Relaxed structures from a DFT study of these cases:
- an O vacancy with 2 N in place of 2 O beside it near the interface of amorphous Al2O3 on amorphous InGaZnO4
- an O vacancy near the interface of amorphous Al2O3 on amorphous InGaZnO4

They can include metastable forms and reference structures, such as a clean host or a free molecule. Learned potentials proposed many of the starting structures, and made any amorphous part.

A periodic cell (Al52Ga20In20N2O155Zn20, charge +1, net moment 1 μB), relaxed in r2SCAN:
269
Lattice="11 0 0 0 11 0 0 0 25.6374" pbc="T T T"
Ga 8.458 3.653 0.127
In 2.297 3.575 0.22
O 0.339 10.012 0.156
O 7.505 9.334 0.303
N 5.454 6.882 0.455
Zn 3.575 0.61 0.679
Zn 6.955 0.164 0.76
O 9.167 5.234 0.952
In 3.59 7.807 1.009
Ga 6.041 5.186 1.113
O 1.457 7.811 1.101
In 9.414 9.081 1.079
O 5.707 3.247 1.153
In 0.087 6.178 1.204
O 3.073 2.252 1.643
O 8.969 2.65 1.614
O 3.336 9.908 1.562
O 0.34 1.051 1.664
Zn 10.848 2.984 1.655
Zn 1.44 9.805 1.805
O 1.003 4.442 2.136
O 5.771 0.313 2.328
O 8.756 10.63 2.388
O 9.657 7.494 2.523
Ga 5.804 2.14 2.578
Zn 8.508 5.703 2.83
N 6.517 5.56 2.89
Ga 10.33 0.353 3.033
O 4.281 7.723 2.989
Ga 2.837 2.057 3.449
O 0.347 9.755 3.43
Zn 8.815 2.911 3.545
In 4.261 9.893 3.506
O 1.081 6.721 3.598
O 7.161 2.06 3.813
O 4.594 2.672 3.896
Ga 1.375 4.881 3.936
Zn 5.128 4.7 4.016
Ga 10.746 7.966 3.954
O 2.839 0.35 4.068
Zn 2.926 7.107 4.242
In 6.125 7.296 4.221
In 7.383 10.912 4.15
O 9.43 4.564 4.256
O 10.088 1.494 4.44
O 1.62 3.022 4.371
O 6.049 9.356 4.372
O 3.26 5.172 4.46
Zn 1.563 10.165 5.001
O 2.961 8.838 5.078
O 7.954 6.958 5.166
Ga 5.674 2.394 5.531
O 8.8 10.088 5.473
O 6.202 4.172 5.594
Zn 0.095 3.054 5.654
O 10.717 8.163 5.744
O 0.909 4.984 5.85
O 6.508 0.835 5.908
In 8.335 5.037 5.974
O 5.042 6.832 6.05
In 2.803 4.075 6.347
In 9.786 0.603 6.456
O 4.086 2.321 6.573
Zn 0.345 6.58 6.747
In 8.726 8.281 6.653
O 0.848 10.788 6.704
In 3.903 8.312 6.907
O 9.677 2.688 6.963
Zn 2.667 0.96 7.113
O 1.454 2.591 7.167
O 4.117 10.415 7.289
Zn 5.665 5.429 7.352
O 9.508 6.323 7.428
O 1.776 7.735 7.595
In 6.343 10.843 7.687
O 7.459 4.513 7.804
O 7.067 8.856 7.839
Ga 0.83 9.337 7.884
O 4.005 4.532 7.989
O 8.432 0.465 8.102
In 8.069 2.602 8.475
Ga 4.383 2.742 8.53
O 6.061 1.917 8.597
O 10.118 9.069 8.58
In 0.255 3.078 8.818
Zn 8.594 5.545 9.032
O 4.193 8.356 9.03
O 3.296 1.205 9.109
O 5.908 6.145 9.249
Ga 3.853 10.251 9.194
O 1.94 9.797 9.349
O 10.942 1.126 9.507
O 9.436 3.807 9.627
Zn 2.272 7.635 9.564
In 6.295 8.167 9.663
O 5.66 10.441 9.81
In 9.336 10.946 9.947
O 1.732 3.918 9.989
Zn 1.625 0.536 10.145
Ga 9.998 7.92 10.106
O 8.332 7.085 10.221
Ga 4.703 5.304 10.33
O 4.556 3.435 10.356
O 0.507 6.955 10.36
Zn 6.079 1.323 10.529
O 8.038 1.515 10.556
O 3.208 6.431 10.751
Ga 2.903 3.011 11.174
O 9.769 9.396 11.265
In 1.261 5.364 11.57
O 2.175 1.424 11.718
In 9.163 2.85 11.685
O 3.38 9.383 11.819
Zn 7.535 6.283 11.948
O 5.894 8.509 11.931
O 5.446 5.95 12.004
Ga 4.225 7.533 11.963
O 10.94 3.725 12.14
O 5.215 1.254 12.225
Zn 5.01 10.355 12.346
O 8.125 4.539 12.388
O 2.864 4.248 12.507
O 10.127 1.139 12.773
Ga 0.95 1.312 13.073
Ga 9.797 8.938 13.059
O 8.301 7.755 13.185
Ga 2.281 9.143 13.306
Zn 4.361 4.919 13.417
O 0.548 8.273 13.39
O 3.259 7.367 13.494
Ga 5.926 2.058 13.678
O 0.649 5.584 13.658
Ga 6.692 8.449 13.742
O 7.784 2.206 13.782
Al 10.989 3.999 13.887
O 1.493 10.769 13.911
O 5.872 3.861 14.012
O 6.25 10.204 14.038
Al 7.753 4.077 14.051
O 0.985 2.625 14.34
O 9.475 9.935 14.549
Al 0.666 6.983 14.628
In 9.296 1.064 14.777
O 9.471 3.884 14.829
O 7.462 5.589 15.034
O 3.091 9.249 15.093
O 5.741 7.626 15.203
O 4.13 5.71 15.334
Al 3.651 7.527 15.306
O 5.313 1.46 15.361
O 10.21 7.231 15.57
Al 1.913 10.442 15.647
Al 6.182 10.938 15.641
O 1.98 6.787 15.746
O 3.053 3.409 15.84
Al 5.826 5.69 15.822
Al 8.661 6.476 16.03
Al 9.817 8.969 16.003
Al 1.374 2.537 16.103
Al 2.478 5.067 16.096
O 7.823 0.289 16.218
O 2.208 1.003 16.302
O 10.512 1.884 16.419
Al 4.581 2.76 16.401
O 0.685 4.273 16.402
O 8.195 8.232 16.351
O 0.433 9.668 16.379
Al 9.831 3.585 16.674
O 5.734 4.099 16.777
O 5.534 9.772 16.783
Al 6.511 8.228 16.909
O 8.064 2.795 17.204
O 8.916 5.144 17.197
O 3.972 7.699 17.264
O 6.63 6.399 17.367
Al 7.282 4.305 17.609
O 2.7 10.161 17.699
Al 7.9 1.146 17.762
Al 4.186 9.342 17.823
O 4.263 1.904 17.902
O 2.59 5.238 17.861
Al 2.601 1.035 18.141
O 1.512 2.533 18.107
Al 0.952 9.571 18.094
Al 2.752 6.906 18.301
Al 1.131 4.324 18.478
O 10.254 3.48 18.551
O 1.362 7.931 18.56
O 10.182 9.077 18.605
O 6.482 0.543 18.663
Al 10.877 1.794 18.722
O 6.76 8.517 18.699
O 9.312 0.811 18.768
O 0.843 0.187 18.873
O 0.096 5.722 18.932
Al 7.209 6.802 19.115
O 7.457 4.699 19.33
Al 9.442 5.019 19.266
Al 10.681 7.42 19.285
Al 5.071 1.49 19.434
O 8.93 6.808 19.361
O 4.57 9.364 19.614
Al 9.482 10.301 19.667
Al 6.396 9.977 19.774
O 3.341 0.85 19.892
O 3.503 6.772 19.898
O 1.906 4.245 20.252
O 5.973 6.402 20.332
O 5.896 2.818 20.403
O 0.438 1.903 20.516
O 7.993 10.17 20.525
Al 6.122 4.64 20.725
Al 4.862 7.775 20.69
Al 0.967 0.185 20.753
O 5.571 0.344 20.911
O 2.053 9.736 20.855
O 9.706 4.713 21.048
Al 2.962 5.48 20.959
O 0.083 7.457 21.015
Al 3.745 10.424 20.963
O 10.427 10.376 21.113
Al 1.359 3.039 21.421
O 6.206 8.768 21.465
O 4.386 4.621 21.624
Al 6.476 1.699 21.72
Al 0.12 5.762 21.81
Al 1.654 8.153 21.753
O 3.662 8.273 21.97
O 1.901 6.317 22.083
Al 7.617 9.546 22.124
O 8.174 2.166 22.16
Al 8.737 3.899 22.278
O 7.157 4.765 22.251
O 2.743 2.442 22.434
O 1.026 0.404 22.587
O 0.599 4.051 22.596
O 3.875 10.909 22.795
Al 4.139 3.408 22.89
Al 10.615 10.201 22.878
O 9.065 9.017 23
O 7.068 0.037 23.113
O 5.593 2.397 23.113
Al 2.493 0.888 23.295
O 10.195 5.994 23.33
O 0.74 8.812 23.257
Al 4.167 7.908 23.588
Al 8.4 1.284 23.733
Al 6.651 5.672 23.689
O 5.12 6.459 23.651
Al 9.39 7.448 23.819
Al 5.359 10.794 23.77
O 9.252 3.653 24.01
O 9.921 0.467 24.132
Al 10.946 4.331 24.185
O 7.675 7.056 24.194
O 5.396 9.086 24.247
O 4.05 3.543 24.669
O 2.836 8.153 24.682
O 2.138 0.885 24.988
Al 5.725 2.647 25.01
O 6.781 4.477 25.042
Al 1.055 8.456 24.995
O 5.197 0.814 25.218
O 7.502 1.885 25.15
O 1.125 5.223 25.2
Al 6.562 8.091 25.15
O 0.351 2.756 25.273
O 10.294 7.742 25.315
Al 0.356 0.866 25.425

A periodic cell (Al52Ga20In20N2O155Zn20, charge +2), relaxed in r2SCAN:
269
Lattice="11 0 0 0 11 0 0 0 25.6374" pbc="T T T"
Ga 8.423 3.632 0.302
O 7.654 9.491 0.286
O 0.264 9.964 0.268
In 2.595 3.955 0.529
Zn 6.913 0.221 0.679
Zn 3.618 0.532 0.71
N 4.046 5.557 0.94
O 9.109 5.217 1.034
In 3.465 7.593 1.074
O 1.353 7.769 1.105
O 5.826 2.995 1.217
Ga 5.761 4.886 1.216
In 0.025 6.12 1.154
In 9.464 9.058 1.182
O 3.091 2.201 1.642
O 9.108 2.567 1.648
O 3.352 9.77 1.562
Zn 0.006 2.874 1.721
O 0.475 0.946 1.82
Zn 1.487 9.745 1.871
O 5.676 0.203 2.199
O 1.008 4.446 2.17
O 9.723 7.428 2.564
O 8.888 10.489 2.647
Ga 5.836 1.945 2.67
N 6.454 5.509 2.884
Zn 8.471 5.721 2.851
O 4.459 7.689 2.968
Ga 10.454 0.273 3.206
Ga 2.901 1.97 3.443
In 4.411 9.844 3.441
O 0.471 9.665 3.534
Zn 8.865 2.778 3.572
O 1.235 6.691 3.651
O 7.215 1.881 3.863
O 4.657 2.603 3.945
Ga 1.428 4.837 3.965
Ga 10.863 7.881 3.984
O 2.97 0.273 4.075
Zn 5.156 4.636 4.106
O 9.296 4.524 4.204
Zn 3.078 7.054 4.264
In 6.185 7.3 4.313
O 1.693 2.954 4.358
O 6.192 9.364 4.402
In 7.628 10.844 4.426
O 10.119 1.459 4.541
O 3.305 5.113 4.53
Zn 1.74 10.077 5.026
O 3.151 8.769 5.108
O 8.014 6.914 5.188
Ga 5.719 2.288 5.593
Zn 0.139 2.807 5.647
O 6.26 4.078 5.631
O 0.858 4.831 5.83
O 10.78 8.022 5.774
O 8.977 10.102 5.817
In 8.379 4.977 6.001
O 6.637 0.812 6.079
O 5.12 6.732 6.091
In 2.795 3.956 6.337
O 4.106 2.225 6.584
In 8.812 8.198 6.746
O 1.023 10.655 6.741
Zn 0.393 6.442 6.753
In 9.966 0.458 7.021
In 4.016 8.231 6.969
Zn 2.746 0.823 7.122
O 9.713 2.591 7.098
O 1.479 2.474 7.17
Zn 5.682 5.322 7.396
O 9.545 6.19 7.445
O 4.213 10.314 7.391
O 1.892 7.556 7.586
O 7.476 4.458 7.829
Ga 0.928 9.143 7.836
In 6.397 10.774 7.835
O 7.048 8.748 7.852
O 3.992 4.452 7.981
O 8.396 0.377 8.463
Ga 4.344 2.669 8.539
O 10.202 8.887 8.451
O 6.024 1.886 8.64
In 8.037 2.554 8.556
In 0.236 3.058 8.775
O 3.292 1.124 9.107
Zn 8.599 5.509 9.062
O 4.237 8.247 9.111
O 10.894 0.985 9.229
O 5.918 6.037 9.287
O 1.961 9.673 9.349
Ga 3.866 10.138 9.293
Zn 2.275 7.514 9.577
O 9.462 3.813 9.677
In 6.336 8.082 9.695
O 5.644 10.401 9.949
Zn 1.581 0.481 9.979
O 1.658 3.887 10.012
Ga 10.006 7.926 10.057
O 8.336 7.064 10.226
In 9.337 0.21 10.43
O 4.492 3.37 10.385
Ga 4.685 5.233 10.363
O 0.483 6.907 10.359
Zn 5.968 1.397 10.576
O 7.894 1.749 10.67
O 3.179 6.331 10.791
Ga 2.831 2.97 11.186
O 9.741 9.352 11.241
O 2.079 1.36 11.591
In 1.181 5.317 11.603
In 9.131 3.027 11.726
O 3.409 9.331 11.781
O 5.406 5.88 12.035
Zn 7.508 6.361 11.993
Ga 4.213 7.475 11.97
O 5.914 8.414 11.977
O 5.142 1.223 12.279
O 10.971 3.626 12.297
Zn 5.059 10.305 12.275
O 10.062 0.994 12.368
O 8.11 4.648 12.468
O 2.785 4.158 12.575
Ga 0.839 1.225 12.911
Ga 9.793 8.939 13.04
O 8.298 7.783 13.242
Ga 2.282 9.126 13.262
Zn 4.327 4.837 13.43
O 0.529 8.284 13.372
O 3.22 7.36 13.486
O 0.513 5.615 13.605
Ga 5.94 2.003 13.692
O 7.812 2.193 13.743
Ga 6.677 8.456 13.796
O 1.472 10.745 13.826
O 5.862 3.81 14.023
Al 0.015 3.994 14.094
Al 7.705 4.091 14.09
O 6.259 10.214 14.057
O 0.639 2.304 14.36
O 9.488 10.029 14.49
Al 0.616 6.994 14.6
In 9.328 1.14 14.796
O 9.374 3.827 14.875
O 7.415 5.606 15.06
O 3.045 9.244 15.082
O 5.696 7.625 15.228
O 4.087 5.697 15.315
Al 3.59 7.518 15.298
O 5.331 1.465 15.395
O 10.166 7.281 15.549
Al 1.861 10.45 15.579
O 1.929 6.773 15.711
Al 6.194 10.944 15.669
O 3.022 3.377 15.758
Al 5.775 5.726 15.839
O 0.65 4.254 15.944
Al 9.77 9.025 15.939
Al 2.414 5.041 16.036
Al 8.621 6.525 16.026
Al 1.338 2.508 16.058
O 7.843 0.335 16.225
O 2.18 0.993 16.271
O 8.149 8.291 16.314
Al 4.56 2.776 16.389
O 0.38 9.703 16.354
O 10.466 1.906 16.567
Al 9.748 3.613 16.69
O 5.687 4.134 16.791
O 5.499 9.776 16.784
Al 6.478 8.242 16.919
O 8.914 5.207 17.205
O 8.03 2.871 17.257
O 3.905 7.677 17.257
O 6.618 6.414 17.38
Al 7.23 4.392 17.636
O 2.662 10.184 17.693
Al 7.883 1.201 17.772
O 2.447 5.215 17.811
Al 4.123 9.333 17.79
O 4.229 1.95 17.912
O 1.51 2.611 18.022
Al 2.578 1.068 18.105
Al 0.919 9.598 18.063
Al 2.674 6.881 18.292
O 10.314 3.59 18.491
O 1.324 7.959 18.546
O 6.447 0.596 18.619
Al 10.842 1.841 18.602
Al 1.159 4.309 18.705
O 6.715 8.533 18.691
O 10.193 9.151 18.679
O 0.811 0.234 18.805
O 9.277 0.893 18.808
O 0.149 5.767 19.078
Al 7.192 6.833 19.148
Al 9.442 5.086 19.237
O 8.932 6.87 19.331
Al 10.672 7.488 19.339
Al 5.071 1.584 19.447
O 7.444 4.795 19.353
O 4.492 9.398 19.576
Al 6.34 10.022 19.708
Al 9.504 10.395 19.707
O 3.224 0.928 19.9
O 3.435 6.75 19.894
O 0.449 1.982 20.399
O 1.968 4.212 20.353
O 5.947 6.459 20.372
O 5.926 2.882 20.453
O 7.974 10.182 20.458
Al 1.041 0.28 20.638
Al 4.781 7.807 20.671
O 5.524 0.422 20.837
Al 6.149 4.706 20.821
O 2.046 9.764 20.875
Al 3.736 10.516 20.91
O 9.706 4.721 20.968
Al 2.949 5.514 21.057
O 0.018 7.544 21.09
O 10.437 10.501 21.181
O 6.083 8.877 21.379
Al 1.355 2.975 21.487
O 4.409 4.712 21.715
Al 6.569 1.722 21.771
Al 0.029 5.77 21.782
Al 1.625 8.191 21.791
O 3.608 8.155 22.031
Al 7.489 9.65 22.024
O 1.777 6.3 22.121
O 8.24 2.36 22.215
O 1.158 0.671 22.448
Al 8.839 4.182 22.409
O 7.156 4.893 22.392
O 2.787 2.546 22.531
O 0.462 3.957 22.619
O 3.872 10.923 22.732
O 6.993 0.137 22.947
Al 10.883 10.52 22.88
Al 4.2 3.471 22.955
O 5.631 2.433 23.127
O 9.806 5.842 23.14
O 8.421 8.787 23.241
Al 2.587 0.96 23.342
O 0.731 8.989 23.287
Al 4.179 7.919 23.665
Al 5.357 10.85 23.671
Al 8.698 1.681 23.81
Al 6.557 5.661 23.897
O 5.043 6.448 23.909
Al 9.244 7.267 23.889
O 10.052 0.543 24.12
O 9.334 3.474 24.183
O 5.499 9.122 24.157
Al 0.123 3.926 24.315
O 7.621 6.902 24.588
Al 7.116 8.583 24.568
O 4.115 3.475 24.731
O 2.833 8.189 24.743
O 2.172 0.562 24.97
Al 5.761 2.573 25.02
Al 1.022 8.486 25.019
O 5.191 0.783 25.157
O 7.546 1.857 25.169
O 6.73 4.42 25.185
O 1.047 5.14 25.189
O 10.289 7.691 25.23
O 0.567 2.587 25.393
Al 0.496 0.78 25.586

A periodic cell (Al52Ga20In20N2O155Zn20, charge +2), relaxed in r2SCAN:
269
Lattice="11 0 0 0 11 0 0 0 25.6374" pbc="T T T"
Ga 8.416 3.659 0.238
O 0.159 9.941 0.209
O 7.329 9.073 0.429
In 2.587 3.975 0.511
Zn 3.459 0.563 0.688
Zn 6.458 10.714 0.807
O 9.021 5.258 1.025
N 3.963 5.565 0.986
In 10.954 6.106 1.12
In 3.359 7.581 1.147
O 1.274 7.777 1.117
In 9.333 8.977 1.089
O 5.795 3.074 1.226
Ga 5.716 4.981 1.211
O 9.148 2.615 1.603
O 3.283 9.831 1.622
O 0.4 0.907 1.743
O 3.044 2.217 1.66
Zn 0.051 2.859 1.67
Zn 1.385 9.814 1.82
O 0.978 4.473 2.152
O 5.679 0.184 2.471
O 8.749 10.48 2.479
O 9.649 7.43 2.558
Ga 5.833 2.006 2.655
N 6.411 5.567 2.888
Zn 8.427 5.742 2.868
O 4.354 7.72 3.014
Ga 10.305 0.26 3.085
Ga 2.852 2.005 3.473
Zn 8.877 2.84 3.505
O 0.359 9.693 3.494
In 4.228 9.85 3.567
O 1.164 6.716 3.668
O 7.235 1.953 3.807
O 4.624 2.625 3.935
Ga 1.383 4.869 3.954
Ga 10.783 7.91 3.962
Zn 5.108 4.66 4.074
O 2.853 0.337 4.184
O 9.32 4.55 4.217
In 7.399 10.832 4.228
O 1.608 2.998 4.338
Zn 2.996 7.062 4.309
In 6.103 7.294 4.331
O 10.102 1.429 4.489
O 3.264 5.124 4.539
O 6.007 9.339 4.539
Zn 1.554 10.115 5.04
O 2.969 8.795 5.131
O 7.937 6.894 5.198
Ga 5.662 2.354 5.593
O 6.216 4.133 5.624
O 8.805 10.046 5.565
Zn 0.133 2.944 5.659
O 10.699 8.086 5.761
O 0.87 4.918 5.864
O 6.554 0.838 5.971
In 8.373 4.974 6.009
O 5.008 6.769 6.112
In 2.786 4.055 6.402
In 9.788 0.565 6.534
O 4.081 2.302 6.616
In 8.735 8.227 6.693
O 0.851 10.743 6.746
Zn 0.349 6.53 6.765
O 9.686 2.675 6.999
In 3.9 8.282 6.963
Zn 2.685 0.9 7.117
O 1.463 2.545 7.188
O 4.137 10.373 7.342
Zn 5.676 5.376 7.384
O 9.503 6.258 7.458
O 1.773 7.685 7.629
In 6.354 10.797 7.721
O 7.455 4.47 7.831
O 7.054 8.799 7.855
Ga 0.821 9.287 7.918
O 4.006 4.501 8.042
O 8.431 0.431 8.178
In 8.066 2.562 8.531
O 6.054 1.888 8.639
Ga 4.373 2.694 8.573
O 10.109 9.02 8.603
In 0.23 3.064 8.815
O 3.295 1.159 9.12
Zn 8.581 5.516 9.069
O 4.194 8.31 9.085
O 5.914 6.105 9.263
Ga 3.857 10.208 9.253
O 1.938 9.753 9.377
O 10.926 1.104 9.488
Zn 2.256 7.601 9.601
O 9.43 3.796 9.676
In 6.311 8.138 9.694
O 5.675 10.399 9.846
O 1.673 3.911 10.03
In 9.334 10.957 10.049
Zn 1.616 0.522 10.107
Ga 9.987 7.912 10.146
Ga 4.674 5.268 10.313
O 8.323 7.063 10.25
O 4.518 3.404 10.393
O 0.49 6.935 10.386
Zn 6.075 1.289 10.559
O 8.027 1.532 10.603
O 3.192 6.386 10.771
Ga 2.862 3.008 11.2
O 9.752 9.374 11.313
In 1.195 5.349 11.613
O 2.156 1.405 11.686
In 9.169 2.841 11.754
O 3.414 9.348 11.799
O 5.438 5.897 12
Zn 7.543 6.294 11.99
Ga 4.238 7.497 11.962
O 5.924 8.451 11.963
O 5.203 1.219 12.244
O 10.933 3.701 12.279
O 8.131 4.552 12.416
Zn 5.03 10.315 12.372
O 2.833 4.238 12.551
O 10.108 1.047 12.731
Ga 0.927 1.253 13.026
Ga 9.813 8.953 13.127
O 8.328 7.748 13.238
Ga 2.31 9.11 13.29
Zn 4.367 4.894 13.422
O 0.563 8.282 13.406
O 3.275 7.351 13.495
Ga 5.94 2.032 13.675
O 0.599 5.626 13.651
O 7.799 2.189 13.752
Ga 6.716 8.437 13.782
O 1.549 10.745 13.868
O 5.884 3.841 14.012
Al 0.072 4.012 14.085
Al 7.76 4.065 14.076
O 6.268 10.19 14.055
O 0.982 2.505 14.322
O 9.511 9.933 14.636
Al 0.667 7.005 14.653
In 9.317 1.058 14.78
O 9.441 3.814 14.853
O 7.479 5.584 15.055
O 3.155 9.249 15.08
O 5.752 7.612 15.23
O 4.142 5.703 15.329
Al 3.668 7.521 15.311
O 5.328 1.455 15.363
O 10.24 7.247 15.639
Al 1.972 10.449 15.594
O 2.001 6.795 15.743
Al 6.192 10.933 15.656
O 3.083 3.409 15.809
Al 5.836 5.699 15.831
Al 8.677 6.496 16.043
Al 1.425 2.524 16.064
O 0.683 4.272 16.062
Al 2.469 5.061 16.067
Al 9.859 8.98 16.128
O 7.826 0.33 16.216
O 2.263 0.995 16.289
O 0.53 9.659 16.341
Al 4.61 2.772 16.388
O 8.197 8.236 16.368
O 10.547 1.877 16.471
Al 9.829 3.581 16.669
O 5.755 4.106 16.769
O 5.561 9.763 16.806
Al 6.525 8.214 16.931
O 8.085 2.836 17.248
O 8.949 5.161 17.213
O 3.985 7.673 17.297
O 6.645 6.383 17.392
Al 7.283 4.352 17.628
O 2.772 10.183 17.724
Al 7.905 1.177 17.759
O 2.542 5.216 17.843
O 4.301 1.952 17.908
Al 4.22 9.315 17.85
O 1.561 2.575 18.047
Al 1.037 9.581 18.043
Al 2.657 1.059 18.115
Al 2.763 6.875 18.335
O 10.349 3.52 18.493
O 10.188 9.084 18.454
Al 10.903 1.789 18.612
Al 1.2 4.298 18.643
O 1.4 7.954 18.575
O 6.489 0.582 18.656
O 9.335 0.823 18.728
O 6.739 8.503 18.721
O 0.872 0.183 18.822
O 0.166 5.737 18.952
Al 9.482 5.046 19.202
Al 7.225 6.795 19.152
O 8.966 6.839 19.317
Al 10.715 7.441 19.255
Al 5.105 1.552 19.45
O 7.464 4.754 19.353
Al 9.512 10.295 19.584
O 4.575 9.37 19.657
Al 6.399 10.001 19.754
O 3.352 0.916 19.879
O 3.51 6.736 19.945
O 1.986 4.217 20.334
O 0.476 1.907 20.426
O 5.996 6.425 20.41
O 8.018 10.184 20.444
O 5.916 2.869 20.471
Al 0.982 0.18 20.693
Al 4.875 7.797 20.744
Al 6.189 4.672 20.814
O 5.602 0.383 20.892
O 9.753 4.706 20.936
O 2.112 9.739 20.881
Al 3.767 10.518 20.927
O 0.093 7.497 20.992
O 10.455 10.335 21.037
Al 2.989 5.491 21.083
Al 1.341 2.987 21.446
O 6.228 8.817 21.499
Al 6.636 1.71 21.718
O 4.423 4.672 21.828
Al 0.078 5.761 21.755
Al 1.65 8.152 21.769
O 1.82 6.29 22.123
O 3.672 8.118 22.074
Al 7.643 9.675 22.076
O 8.241 2.419 22.168
Al 8.881 4.223 22.404
O 7.143 4.864 22.394
O 0.984 0.45 22.507
O 2.703 2.422 22.504
O 0.505 3.984 22.594
O 3.843 10.92 22.739
Al 10.596 10.256 22.837
Al 4.157 3.296 22.925
O 7.166 0.205 22.983
O 9.055 9.104 22.981
O 5.525 2.133 23.111
O 9.862 5.928 23.062
Al 2.436 0.821 23.301
O 0.714 8.833 23.263
Al 5.406 0.142 23.606
Al 9.407 7.476 23.677
Al 4.138 8.2 23.728
Al 8.595 1.634 23.754
Al 6.624 5.75 23.841
O 9.966 0.546 24.117
O 9.357 3.555 24.131
O 7.731 7.114 24.099
O 5.431 9.406 24.156
Al 0.134 3.93 24.284
O 5.316 6.929 24.291
O 4.142 3.448 24.687
Al 6.568 8.221 24.756
O 2.803 8.265 24.814
O 2.092 0.511 24.959
Al 0.975 8.473 25.026
O 7.502 2.088 25.073
Al 5.746 2.577 25.098
O 6.699 4.628 25.207
O 1.038 5.149 25.173
O 10.24 7.667 25.224
O 5.21 0.787 25.299
O 0.575 2.58 25.34
Al 0.362 0.759 25.47
